Relaxed structures from a DFT study of randomly placed Si vacancies in NbSi2 (P6222); 12.2 per 100 lattice sites, or 18% of the Si sites

They can include metastable forms, forms that only their symmetry keeps from distorting, and reference structures, such as a clean host or a free molecule. Many lattices were held, and may come from another functional. Learned potentials proposed many of the starting structures, and made any amorphous part.

A periodic cell (63 Nb and 103 Si atoms), relaxed in PBEsol with the lattice free:
166
Lattice="-11.8254 4.0584 0.0368 2.3888 4.0102 -13.0629 -7.0923 -12.2249 -6.5797" pbc="T T T"
Nb -10.647 -6.064 -18.544
Si -8.272 -4.789 -18.544
Nb -5.918 -6.176 -18.424
Si -13.047 -4.836 -18.315
Si -15.367 -3.542 -18.226
Nb -7.078 -8.191 -16.369
Si -9.392 -6.885 -16.408
Si -7.144 -2.783 -16.391
Si -2.334 -2.809 -16.358
Nb -11.802 -0.134 -16.367
Si -4.705 -6.906 -16.26
Nb -4.707 -4.161 -16.331
Nb -9.493 -4.076 -16.337
Si -14.125 -1.39 -16.314
Si -4.678 -1.363 -16.321
Si -11.772 -5.485 -16.239
Si -7.147 -5.356 -16.249
Nb -13.927 -4.026 -16.078
Si -10.494 -7.528 -14.292
Si -8.304 -8.863 -14.174
Nb -3.545 -6.148 -14.16
Si -3.502 -3.349 -14.176
Nb -10.593 -2.093 -14.156
Nb -5.984 -2.114 -14.208
Si -13.013 -0.796 -14.17
Si -10.545 0.575 -14.202
Si -5.806 0.624 -14.169
Si -1.196 0.622 -14.177
Nb 1.171 1.95 -14.16
Nb -8.227 2.014 -14.189
Nb -3.515 2.023 -14.158
Si -5.928 3.482 -14.182
Si -5.866 -7.607 -14.128
Nb -12.901 -6.563 -14.092
Nb -8.25 -6.234 -14.121
Si -15.249 -4.95 -14.071
Si -10.568 -4.787 -14.143
Si -5.922 -4.822 -14.12
Si -8.309 -0.737 -14.13
Nb -12.953 1.946 -14.133
Si -10.687 3.363 -14.11
Si -8.21 4.813 -14.107
Si -12.926 -4.793 -12.224
Si -15.3 -3.631 -12.07
Si -5.819 -0.685 -12.102
Nb -10.642 -6.316 -12.034
Si -3.486 -4.781 -12.015
Si -10.703 -3.566 -12.01
Si -5.966 -3.496 -12.027
Nb -12.971 -2.172 -12.024
Nb -8.29 -2.171 -12.019
Si -1.138 -0.724 -11.989
Si -8.291 0.582 -11.993
Nb -10.627 1.923 -11.954
Nb -1.193 1.989 -11.959
Nb -5.891 2.056 -11.986
Si 1.21 3.312 -11.984
Si -3.469 3.441 -11.99
Si -1.212 4.663 -12.034
Nb -5.799 -6.25 -11.932
Si -8.192 -4.977 -11.894
Nb -3.565 -2.068 -11.934
Si -10.61 -0.725 -11.931
Si -13.065 0.563 -11.938
Si -3.602 0.59 -11.935
Si -8.252 3.345 -11.942
Si -10.687 4.662 -11.911
Si -5.998 4.734 -11.945
Nb -8.301 6.087 -11.873
Si -5.788 -8.92 -11.8
Nb -15.268 -6.416 -11.816
Si -12.694 -6.211 -10.335
Nb -11.457 -8.43 -10.018
Nb -7.493 -8.271 -9.883
Nb -4.722 -4.138 -9.853
Si -14.279 -1.524 -9.905
Si -9.443 -1.367 -9.851
Nb -6.995 -0.146 -9.879
Si -7.062 -5.571 -9.791
Nb -14.29 -4.295 -9.828
Nb -9.421 -4.082 -9.812
Si -11.889 -2.92 -9.82
Si -7.055 -2.834 -9.833
Si -2.38 -2.775 -9.77
Nb -2.287 -0.032 -9.772
Si -4.682 1.288 -9.802
Si 0.069 1.3 -9.784
Si -7.237 2.564 -9.775
Si -2.332 2.724 -9.775
Nb -4.728 4.032 -9.81
Si -7.128 -10.89 -9.718
Si -9.588 -6.661 -9.735
Nb -11.929 -0.153 -9.724
Si -11.727 2.641 -9.743
Nb -9.448 4.034 -9.74
Si -7.149 5.381 -9.683
Si -12.905 -8.86 -7.868
Si -5.897 -7.662 -7.85
Nb -13.169 -6.234 -7.779
Si -10.853 -4.832 -7.771
Nb -10.607 -10.191 -7.709
Si -10.706 -7.525 -7.686
Nb -3.632 -6.203 -7.718
Si -5.968 -4.768 -7.68
Si -13.046 -3.44 -7.704
Si -3.549 -3.4 -7.672
Nb -10.647 -2.105 -7.679
Nb -5.914 -2.005 -7.657
Si -8.35 -0.585 -7.732
Si -5.835 0.707 -7.698
Nb -8.338 -6.12 -7.586
Si -15.495 -4.828 -7.62
Si -8.236 -3.441 -7.644
Nb -1.158 -2.041 -7.597
Si -3.594 -0.623 -7.638
Si -1.088 0.622 -7.571
Nb -3.575 2.1 -7.582
Si -8.271 -8.866 -7.534
Nb -17.672 -6.326 -7.458
Si -10.595 0.636 -7.546
Si -10.615 3.354 -7.541
Si -8.301 4.697 -7.537
Nb -10.606 6.056 -7.508
Nb -8.179 2.028 -7.359
Si -13.008 -4.844 -5.574
Si -3.514 -4.759 -5.568
Si -5.858 -8.835 -5.462
Nb -5.934 -6.16 -5.527
Nb -10.69 -6.146 -5.497
Si -15.452 -3.496 -5.482
Si -10.743 -3.501 -5.473
Si -5.98 -3.412 -5.51
Nb -13.057 -2.096 -5.482
Nb -8.275 -2.008 -5.504
Nb -3.571 -2.036 -5.479
Si -10.709 -0.705 -5.483
Si -5.93 -0.537 -5.505
Si -3.559 0.69 -5.452
Nb -5.797 2.213 -5.491
Si -8.353 -7.498 -5.422
Nb -15.359 -6.188 -5.434
Si -8.247 -4.721 -5.436
Si -1.109 -0.679 -5.374
Si -13.041 0.621 -5.407
Nb -10.613 2.019 -5.352
Nb -1.157 2.034 -5.397
Si -10.651 4.684 -5.312
Nb -4.724 -4.072 -3.366
Nb -7.177 0.15 -3.372
Si -7.103 3.07 -3.411
Nb -9.455 -4.044 -3.276
Si -11.825 -2.768 -3.306
Si -7.084 -2.764 -3.27
Si -2.383 -2.72 -3.278
Si -14.184 -1.319 -3.27
Si -4.781 -1.281 -3.314
Si -9.444 -1.245 -3.332
Si -4.753 1.205 -3.273
Nb -11.816 0.033 -3.225
Nb -2.385 0.055 -3.24
Si -11.774 2.842 -3.158
Si -9.48 1.498 -3.133
Nb -9.51 4.228 -3.048
Si -5.874 0.69 -1.121
Si -1.252 0.615 -0.983
Nb -8.245 2.298 -1.031

A periodic cell (63 Nb and 103 Si atoms), relaxed in PBEsol with the lattice free:
166
Lattice="-11.8321 4.0571 0.0545 2.4023 3.9874 -13.0739 -7.0761 -12.1909 -6.5859" pbc="T T T"
Nb -10.621 -6.042 -18.571
Si -8.249 -4.786 -18.562
Nb -5.897 -6.172 -18.436
Si -13.02 -4.822 -18.318
Si -15.353 -3.539 -18.186
Nb -7.054 -8.172 -16.392
Si -9.363 -6.86 -16.436
Si -7.089 -2.785 -16.444
Si -2.324 -2.798 -16.364
Nb -11.801 -0.131 -16.355
Si -4.684 -6.887 -16.263
Si -11.734 -5.455 -16.261
Si -7.117 -5.346 -16.265
Nb -4.691 -4.149 -16.345
Nb -9.444 -4.04 -16.332
Si -14.123 -1.376 -16.295
Si -4.659 -1.358 -16.306
Nb -13.893 -4.008 -16.065
Si -10.458 -7.501 -14.317
Si -8.274 -8.844 -14.195
Si -5.833 -7.605 -14.156
Nb -3.519 -6.152 -14.16
Si -10.551 -4.782 -14.156
Si -3.498 -3.343 -14.178
Nb -10.607 -2.092 -14.165
Nb -6.009 -2.136 -14.217
Si -13.013 -0.787 -14.159
Si -10.544 0.575 -14.194
Si -5.793 0.605 -14.182
Si -1.181 0.62 -14.192
Nb 1.2 1.934 -14.178
Nb -8.218 2.003 -14.193
Nb -3.507 2.012 -14.176
Si -5.91 3.472 -14.205
Nb -12.856 -6.53 -14.11
Nb -8.217 -6.216 -14.141
Si -15.214 -4.955 -14.06
Si -5.885 -4.834 -14.128
Si -8.317 -0.745 -14.135
Nb -12.953 1.946 -14.121
Si -10.682 3.353 -14.107
Si -8.197 4.793 -14.108
Si -15.26 -3.656 -12.064
Si -5.822 -0.7 -12.108
Si -1.204 4.643 -12.052
Nb -10.64 -6.309 -12.035
Si -12.943 -4.948 -12.047
Si -3.488 -4.796 -12.02
Si -10.722 -3.57 -12.039
Si -5.969 -3.518 -12.03
Nb -12.974 -2.199 -12.046
Nb -8.295 -2.19 -12.027
Si -1.136 -0.733 -11.998
Si -8.288 0.57 -11.998
Si -3.593 0.575 -11.952
Nb -5.886 2.044 -12.003
Nb -1.187 1.973 -11.97
Si 1.218 3.283 -11.995
Si -3.464 3.43 -12.013
Si -5.981 4.721 -11.967
Nb -5.799 -6.284 -11.949
Si -8.192 -4.997 -11.884
Nb -3.57 -2.082 -11.928
Si -10.613 -0.733 -11.926
Si -13.074 0.549 -11.934
Nb -10.628 1.912 -11.946
Si -8.245 3.33 -11.947
Si -10.685 4.65 -11.91
Nb -8.29 6.071 -11.89
Si -5.66 -8.97 -11.758
Nb -15.19 -6.538 -11.824
Nb -11.561 -8.299 -10.038
Nb -7.353 -8.284 -9.862
Si -11.94 -5.59 -9.871
Nb -4.717 -4.154 -9.855
Si -14.285 -1.575 -9.908
Si -9.452 -1.408 -9.858
Nb -6.998 -0.154 -9.888
Si -9.453 -6.779 -9.791
Si -7.035 -5.585 -9.795
Nb -14.257 -4.341 -9.809
Nb -9.483 -4.144 -9.819
Si -11.905 -2.917 -9.823
Si -7.057 -2.843 -9.845
Si -2.375 -2.785 -9.771
Nb -2.278 -0.036 -9.781
Si -4.677 1.273 -9.821
Si 0.084 1.294 -9.791
Si -7.224 2.559 -9.782
Si -2.321 2.716 -9.791
Nb -4.714 4.023 -9.83
Si -7.117 -10.886 -9.704
Nb -11.931 -0.156 -9.724
Si -11.726 2.635 -9.736
Nb -9.442 4.025 -9.749
Si -7.125 5.359 -9.702
Si -12.911 -8.859 -7.908
Si -5.886 -7.652 -7.799
Si -8.372 -0.587 -7.758
Nb -10.598 -10.157 -7.725
Si -10.663 -7.521 -7.713
Nb -13.179 -6.257 -7.725
Nb -3.634 -6.192 -7.725
Si -10.829 -4.786 -7.706
Si -5.977 -4.754 -7.683
Si -13.056 -3.427 -7.672
Si -8.249 -3.43 -7.665
Si -3.564 -3.381 -7.677
Nb -10.675 -2.096 -7.67
Nb -5.932 -1.994 -7.668
Si -3.596 -0.617 -7.651
Si -5.832 0.717 -7.714
Si -8.283 -8.845 -7.552
Nb -8.344 -6.102 -7.598
Si -15.499 -4.839 -7.593
Nb -1.159 -2.034 -7.606
Si -1.077 0.624 -7.578
Nb -3.567 2.099 -7.607
Si -8.269 4.673 -7.574
Si -10.612 0.641 -7.543
Si -10.611 3.349 -7.543
Nb -10.587 6.035 -7.489
Nb -17.682 -6.335 -7.411
Nb -8.188 2.017 -7.367
Si -3.517 -4.74 -5.574
Si -5.852 -8.815 -5.453
Nb -10.682 -6.136 -5.522
Nb -5.93 -6.136 -5.52
Si -13.01 -4.836 -5.542
Si -15.458 -3.474 -5.461
Si -5.987 -3.388 -5.514
Nb -13.069 -2.085 -5.464
Nb -8.288 -1.989 -5.519
Nb -3.575 -2.015 -5.482
Si -10.73 -0.696 -5.474
Si -5.935 -0.514 -5.516
Si -3.548 0.718 -5.465
Nb -5.803 2.239 -5.522
Si -8.335 -7.486 -5.444
Nb -15.359 -6.164 -5.382
Si -8.246 -4.703 -5.435
Si -10.759 -3.479 -5.446
Si -1.099 -0.673 -5.385
Si -13.05 0.633 -5.394
Nb -1.108 2.037 -5.406
Nb -10.587 2.017 -5.348
Si -10.654 4.667 -5.298
Nb -4.726 -4.038 -3.375
Nb -7.192 0.196 -3.397
Si -7.146 3.143 -3.449
Nb -9.466 -4.034 -3.272
Si -11.84 -2.752 -3.286
Si -7.096 -2.744 -3.279
Si -2.382 -2.697 -3.284
Si -14.196 -1.295 -3.253
Si -9.449 -1.233 -3.333
Si -4.79 -1.24 -3.319
Nb -2.383 0.066 -3.258
Si -4.747 1.267 -3.305
Nb -11.825 0.045 -3.212
Si -11.769 2.845 -3.155
Si -9.49 1.528 -3.115
Nb -9.498 4.283 -2.996
Si -5.867 0.689 -1.143
Si -1.273 0.61 -0.978
Nb -8.259 2.323 -1.026

A periodic cell (63 Nb and 103 Si atoms), relaxed in PBEsol with the lattice free:
166
Lattice="-2.308 4.0621 13.0157 11.7958 -4.089 6.5639 7.0926 12.3015 -0.0056" pbc="T T T"
Nb 3.515 2.013 1.145
Si 3.553 4.729 1.143
Si 5.88 8.836 1.1
Nb 8.278 10.296 1.082
Si 7.047 2.681 3.233
Si 4.667 -1.352 3.297
Nb 7.111 -0.015 3.349
Si 4.672 1.259 3.347
Si 2.321 2.752 3.325
Nb 4.727 4.024 3.345
Nb 9.348 4.046 3.297
Si 2.349 5.363 3.308
Si 4.762 6.792 3.318
Nb 11.779 8.128 3.286
Nb 7.059 8.16 3.295
Si 4.717 9.564 3.285
Si 9.325 9.556 3.332
Nb 2.274 -0.009 3.363
Si -0.288 1.496 3.446
Si 7.079 5.369 3.383
Si 9.386 6.841 3.365
Nb 8.26 -2.132 5.4
Si 5.768 -0.657 5.412
Si 12.877 3.382 5.437
Si 10.581 4.696 5.433
Nb 12.986 6.132 5.44
Si 15.32 7.487 5.378
Si 3.601 8.843 5.431
Si 13.051 8.813 5.417
Nb 5.887 10.283 5.439
Si 5.767 12.939 5.422
Si 10.454 -0.702 5.495
Nb 1.149 2.032 5.516
Nb 5.924 2.043 5.502
Nb 10.503 2.023 5.488
Si 3.528 3.455 5.533
Si 1.197 4.694 5.487
Nb 3.521 6.134 5.487
Si 5.872 7.459 5.541
Si 10.525 7.529 5.51
Si 8.263 8.813 5.49
Nb 10.62 10.222 5.523
Si 3.565 0.657 5.56
Nb 8.242 6.133 5.615
Si 8.194 11.577 5.567
Si 7.767 0.235 6.423
Nb 8.36 2.528 7.513
Nb 3.435 10.289 7.538
Nb 13.101 10.271 7.546
Nb 10.763 -2.17 7.622
Si 10.559 0.601 7.636
Si 10.803 3.484 7.621
Si 13.024 4.761 7.638
Nb 1.213 6.128 7.631
Nb 10.698 6.093 7.586
Nb 15.369 6.163 7.631
Si 17.727 7.461 7.586
Si 13.098 7.558 7.639
Si 15.38 8.87 7.571
Si 5.887 8.981 7.632
Nb 5.979 14.305 7.563
Si 13.035 -0.719 7.688
Nb 13.006 2.025 7.672
Nb 3.562 2.055 7.726
Si 1.28 3.409 7.693
Si 15.437 3.424 7.681
Si 5.856 3.451 7.668
Si 3.581 4.767 7.706
Si 3.676 7.554 7.652
Nb 8.407 10.149 7.705
Si 10.819 11.628 7.698
Si 8.322 12.873 7.67
Nb 6.068 6.153 7.791
Si 10.767 8.773 7.767
Si 8.545 6.63 8.925
Nb 6.973 0.389 9.191
Si 14.596 10.077 9.583
Si 9.411 1.474 9.651
Nb 9.514 4.241 9.743
Nb 4.838 12.199 9.741
Nb 11.764 0.036 9.844
Si 11.823 2.863 9.829
Si 7.112 3.043 9.776
Nb -0.035 4.017 9.798
Nb 14.191 4.046 9.845
Si 2.33 5.308 9.822
Si 11.96 5.565 9.814
Nb 2.374 8.107 9.8
Nb 16.414 8.148 9.8
Si 9.586 9.337 9.844
Si 4.655 9.539 9.763
Si 12.063 11.038 9.836
Nb 9.446 12.027 9.836
Si 7.176 13.64 9.767
Si 4.602 1.256 9.91
Nb 4.732 4.08 9.905
Si 4.77 6.866 9.859
Nb 7.051 8.462 9.882
Nb 12.421 8.362 10.048
Si 8.182 0.684 11.601
Nb 8.302 6.163 11.778
Si 10.373 -0.727 11.948
Nb 10.59 2.048 11.932
Nb 5.927 2.093 11.925
Si 8.286 3.476 11.907
Si 10.695 4.771 11.946
Si 10.631 7.446 11.873
Si 5.936 7.455 11.934
Nb 6.026 10.255 11.944
Si 3.588 11.489 11.915
Si 6.04 12.978 11.9
Nb 8.404 14.287 11.932
Si 12.945 3.459 12.031
Si 1.159 4.66 11.978
Nb 3.505 6.132 11.986
Si 1.19 7.514 11.993
Si 15.112 7.668 11.968
Si 8.431 8.815 12.009
Nb 10.833 10.115 11.977
Nb 15.074 10.41 12.031
Si 8.28 11.57 12.041
Si 10.729 12.871 11.998
Si 3.613 3.501 12.096
Nb 12.97 6.144 12.094
Nb 8.312 2.004 14.022
Si 8.252 4.741 14.044
Nb 5.92 6.027 14.018
Nb 12.948 9.666 14.034
Si 10.623 0.589 14.115
Si 1.212 3.39 14.148
Si 10.694 3.408 14.139
Nb 10.649 6.099 14.144
Si 8.315 7.428 14.113
Si 5.892 8.786 14.073
Si 15.534 8.891 14.089
Nb 3.646 10.178 14.131
Si 10.786 11.503 14.135
Si 6.018 11.644 14.131
Si 8.266 12.91 14.138
Nb 3.561 1.988 14.161
Si 5.947 3.264 14.191
Si 3.544 4.712 14.194
Si 12.945 4.782 14.246
Si 3.597 7.497 14.166
Si 10.505 8.673 14.167
Nb 8.298 10.182 14.2
Si 7.178 5.431 16.196
Si 14.251 9.375 16.214
Si 11.901 10.842 16.193
Si 16.494 10.924 16.213
Nb 14.193 12.188 16.172
Si 11.873 13.509 16.249
Si 9.457 1.202 16.266
Si 7.111 2.676 16.254
Nb 9.429 3.99 16.318
Nb 11.871 8.104 16.3
Si 9.472 9.351 16.337
Si 11.804 2.743 16.373
Si 11.733 5.4 16.366
Si 14.227 6.736 16.411
Si 8.328 0.547 18.413
Nb 15.421 10.133 18.42
Nb 10.593 1.995 18.506
Si 10.64 4.683 18.506
Nb 12.989 6.092 18.544
Si 13.101 8.783 18.484

A periodic cell (63 Nb and 103 Si atoms), relaxed in PBEsol with the lattice free:
166
Lattice="-4.5596 0.0795 13.0786 11.8257 -3.9938 6.6709 7.0276 12.0161 0.1454" pbc="T T T"
Si 3.491 4.639 1.15
Si 1.214 0.668 1.151
Si 5.747 8.647 1.224
Nb 8.207 9.985 1.312
Si 4.78 -1.381 3.348
Nb 2.404 -0.1 3.326
Si 4.741 1.297 3.343
Si 0.122 1.377 3.313
Si 7.095 2.692 3.303
Nb 4.723 3.989 3.321
Si 7.071 5.251 3.337
Si 2.381 5.375 3.272
Si 4.665 6.695 3.29
Si 9.429 6.674 3.39
Nb 6.989 7.963 3.483
Si 9.391 9.187 3.513
Si 4.564 9.25 3.534
Si 7.016 10.715 3.524
Nb 12.88 5.415 5.206
Nb 8.354 -2.12 5.512
Si 5.934 -0.756 5.517
Si 1.176 -0.731 5.52
Si 10.642 -0.612 5.547
Si -1.123 0.565 5.528
Si 3.632 0.597 5.488
Si 8.385 0.587 5.509
Nb 5.993 1.938 5.522
Nb 1.292 2.102 5.485
Nb 10.668 2.147 5.544
Si 8.229 3.245 5.497
Si 3.637 3.456 5.535
Si 5.963 4.764 5.477
Si 1.353 4.899 5.46
Nb 3.669 6.241 5.534
Nb 8.381 5.805 5.583
Si 10.697 7.003 5.642
Si 15.192 7.144 5.623
Si 13.015 8.297 5.69
Si 8.176 8.459 5.717
Nb 5.798 9.837 5.705
Nb 10.652 9.813 5.686
Si 1.269 0.64 7.639
Nb -0.94 2.143 7.617
Si 1.429 3.581 7.622
Si 3.748 4.751 7.643
Nb 1.372 6.401 7.618
Nb 6.004 -2.154 7.699
Si 3.724 -0.735 7.671
Si 8.381 -0.728 7.737
Si 5.929 0.599 7.694
Si 10.616 0.742 7.683
Nb 8.27 1.883 7.703
Nb 3.644 2.011 7.662
Nb 12.986 2.21 7.653
Nb 6.061 6.209 7.657
Si 3.856 7.707 7.698
Nb 10.699 -2.006 7.764
Si 13.062 -0.538 7.822
Si 8.318 4.493 7.792
Si 8.554 7.158 7.839
Si 10.877 8.25 7.84
Si 5.946 11.215 7.849
Nb 10.76 5.496 7.867
Si 17.708 7.316 7.923
Si 15.355 8.608 7.901
Nb 8.379 9.899 7.854
Si 15.268 3.424 7.97
Nb 15.187 6.007 8.062
Si 11.225 2.919 9.295
Nb 2.55 0.055 9.837
Si 2.541 2.847 9.843
Nb 4.951 4.121 9.825
Nb 0.192 4.166 9.807
Si 2.495 5.45 9.81
Si 7.284 5.458 9.834
Si 4.845 6.896 9.835
Si 4.937 -1.224 9.863
Si 9.569 -1.232 9.928
Nb -2.135 0.099 9.894
Nb 7.256 0.137 9.904
Nb 11.791 0.318 9.947
Si 0.185 1.389 9.852
Si 4.929 1.435 9.867
Nb 2.447 8.133 9.908
Nb 7.171 8.114 9.884
Si 4.737 9.459 9.926
Si 7.118 -2.834 9.972
Si 9.704 9.255 9.967
Si 7.213 10.8 9.987
Nb 8.78 3.219 10.055
Nb 13.736 4.099 10.073
Nb 16.536 8.018 10.139
Nb 11.808 7.597 10.182
Si 11.051 4.985 10.497
Si 14.245 6.686 10.577
Nb 8.825 6.054 11.851
Nb 3.764 -1.951 12.02
Si 3.817 0.712 12.029
Si 8.639 1.039 11.99
Nb 1.38 2.1 12.047
Nb 6.208 2.12 12.039
Nb 10.944 2.508 12.028
Si 3.714 3.42 12.04
Si -1.001 3.471 12.035
Si 1.366 4.783 12.008
Si 6.175 4.767 11.974
Nb 3.72 6.085 12.047
Si 8.458 8.754 12.005
Nb 8.419 -1.903 12.1
Si 1.389 -0.585 12.086
Si 6.046 -0.564 12.116
Si 10.722 -0.432 12.133
Si -0.928 0.732 12.074
Si 1.233 7.435 12.064
Si 5.953 7.478 12.052
Si 3.693 8.752 12.103
Nb 6.033 10.086 12.173
Si 3.624 11.423 12.183
Si 14.98 4.948 12.326
Si 13.109 8.424 12.353
Si 8.359 3.674 12.503
Nb 12.426 5.691 12.609
Si 10.705 7.583 12.72
Si 10.39 4.309 13.874
Si 8.063 7.35 13.957
Si -0.889 -0.598 14.237
Si 8.597 -0.436 14.244
Nb 3.755 2.034 14.241
Nb -0.97 2.097 14.234
Si 3.562 4.64 14.247
Nb 5.91 6.029 14.206
Nb 1.255 6.07 14.235
Nb 6.309 -1.962 14.253
Si 1.42 0.719 14.252
Si 6.082 0.734 14.257
Si 10.875 0.977 14.267
Si 6.228 3.425 14.313
Si 3.636 7.407 14.315
Si 8.607 -3.211 14.365
Nb 8.539 2.169 14.424
Si 5.919 8.689 14.354
Nb 8.397 9.921 14.378
Nb 14.871 6.288 14.614
Si 10.943 9.241 14.583
Nb 10.12 6.759 15.206
Si 12.416 5.387 15.307
Si 7.895 5.381 15.747
Si 4.989 -1.235 16.398
Nb 2.608 -0.019 16.423
Si 4.952 1.367 16.424
Nb 4.964 4.108 16.428
Si 7.337 -2.639 16.488
Si 9.679 -1.129 16.48
Nb 7.338 0.14 16.459
Si 9.744 1.45 16.536
Nb 10.26 4.097 16.462
Nb 7.266 7.933 16.46
Nb 12.131 7.921 16.649
Si 9.605 9.147 16.645
Si 7.586 3.054 16.69
Si 6.208 -3.312 18.66
Nb 8.483 -1.885 18.672
Si 8.477 0.829 18.671
Nb 13.101 6.068 18.701
Nb 10.739 2.165 18.783
Si 10.746 4.759 18.945
